Relaxed structures: GaAs/In0.4375Al0.5Ga0.0625As0.6875P0.3125 on GaAs(001)

Each layer is strained to the substrate's lattice, and an alloy is one quasirandom cell.

Bulk In0.4375Al0.5Ga0.0625As0.6875P0.3125, strained in its (001) plane (8 Al, 11 As, 1 Ga, 7 In and 5 P atoms), relaxed in r2SCAN+rVV10:
32
Lattice="7.9917 0 0 0 7.9917 0 0 0 11.811" pbc="T T T"
Al 0.05 3.938 0.705
In 3.992 0.024 0.815
In 0.015 0.054 0.762
In 3.945 3.979 0.753
As 6.114 3.882 2.19
P 6.017 0.113 2.313
As 1.869 3.98 2.326
As 1.983 0.007 2.441
Al 6.075 1.984 3.745
In 6.041 6.003 3.708
Al 1.929 2.019 3.792
Al 1.956 5.965 3.751
As 3.999 2.084 5.085
P 0.01 1.977 5.202
As 3.901 5.91 5.181
As 0.103 6.015 5.301
Al 0.041 3.935 6.574
Al 3.945 3.967 6.615
In 3.939 0.031 6.699
Al 0.042 0.061 6.661
As 6.002 3.979 7.891
P 6.11 0.025 7.999
As 1.976 3.963 8.098
P 1.863 0.026 8.196
Ga 1.948 6.015 9.512
In 6.036 6.002 9.492
Al 1.923 1.973 9.559
In 6.072 2 9.551
As 3.899 1.974 10.946
As 3.909 6.022 10.965
P 0.111 2.086 11.063
As 0.085 5.909 11.085

A superlattice of the two layers (12 Al, 41 As, 25 Ga, 11 In and 7 P atoms), relaxed in r2SCAN:
96
Lattice="7.9917 0 0 0 7.9917 0 0 0 34.6712" pbc="T T T"
Ga 3.989 0.016 0.705
Ga 0.006 0.062 0.71
Ga 7.99 3.928 0.715
Ga 3.999 3.971 0.738
As 1.998 0.027 2.131
As 5.993 0.008 2.113
As 1.993 3.964 2.136
As 6 3.982 2.133
Ga 5.99 1.991 3.543
Ga 1.991 5.993 3.514
Ga 6.002 5.996 3.524
Ga 2.002 1.995 3.571
As 0.003 5.994 4.943
As 3.995 5.994 4.929
As 4.003 1.996 4.963
As 7.986 1.995 4.959
Ga 3.998 4.002 6.356
Ga 7.991 3.998 6.361
Ga 0 7.988 6.362
Ga 3.997 7.984 6.357
As 2.002 3.998 7.769
As 5.991 3.999 7.772
As 2.001 7.99 7.767
As 5.993 7.988 7.77
Ga 2.002 1.996 9.179
Ga 5.991 1.997 9.181
Ga 2.001 5.996 9.179
Ga 5.992 5.995 9.181
As 0.002 1.999 10.587
As 3.996 1.993 10.6
As 0.001 5.996 10.58
As 3.997 6.002 10.593
Ga 0.004 4.002 11.991
Ga 3.996 4.002 11.996
Ga 3.999 7.989 12.023
Ga 7.991 7.988 11.992
As 1.999 4.01 13.403
As 5.998 4.005 13.394
As 1.981 7.981 13.416
As 6.013 7.989 13.424
Ga 1.985 2.003 14.795
Ga 6.013 2.016 14.809
Ga 1.99 5.992 14.847
Ga 6.008 5.983 14.833
As 3.991 1.997 16.158
As 0.012 2.082 16.231
As 4.007 6.009 16.221
As 7.986 5.918 16.275
In 4.024 0.04 17.843
In 7.97 0.024 17.81
Al 0.01 3.981 17.753
In 3.977 3.973 17.814
As 6.117 3.885 19.274
As 1.865 3.988 19.336
As 1.988 0.008 19.44
P 6.01 0.112 19.387
Al 1.923 2.019 20.801
Al 6.077 1.981 20.805
Al 1.961 5.972 20.767
In 6.032 6.006 20.775
As 3.986 2.087 22.112
P 0.021 1.975 22.235
As 3.885 5.911 22.223
As 0.117 6.018 22.328
Al 0.046 3.937 23.597
Al 3.938 3.965 23.645
In 3.933 0.038 23.727
Al 0.045 0.06 23.689
As 6.003 3.977 24.909
P 6.111 0.026 25.021
As 1.973 3.961 25.123
P 1.86 0.025 25.223
Ga 1.946 6.013 26.528
In 6.039 6 26.512
Al 1.92 1.973 26.576
In 6.079 2.001 26.573
As 3.896 1.97 27.952
As 3.905 6.024 27.975
P 0.118 2.089 28.085
As 0.089 5.902 28.106
Al 0.059 3.935 29.544
In 3.979 0.025 29.634
In 0.024 0.052 29.582
In 3.936 3.977 29.561
As 6.098 3.874 30.991
P 6.014 0.113 31.107
As 1.887 3.976 31.167
As 1.981 0.005 31.277
Al 6.056 1.978 32.539
In 6.024 6 32.486
Al 1.941 2.015 32.634
Al 1.973 5.961 32.588
As 4.019 2.011 33.941
P 7.971 1.996 33.979
As 3.93 5.973 34.02
As 0.072 5.987 34.073
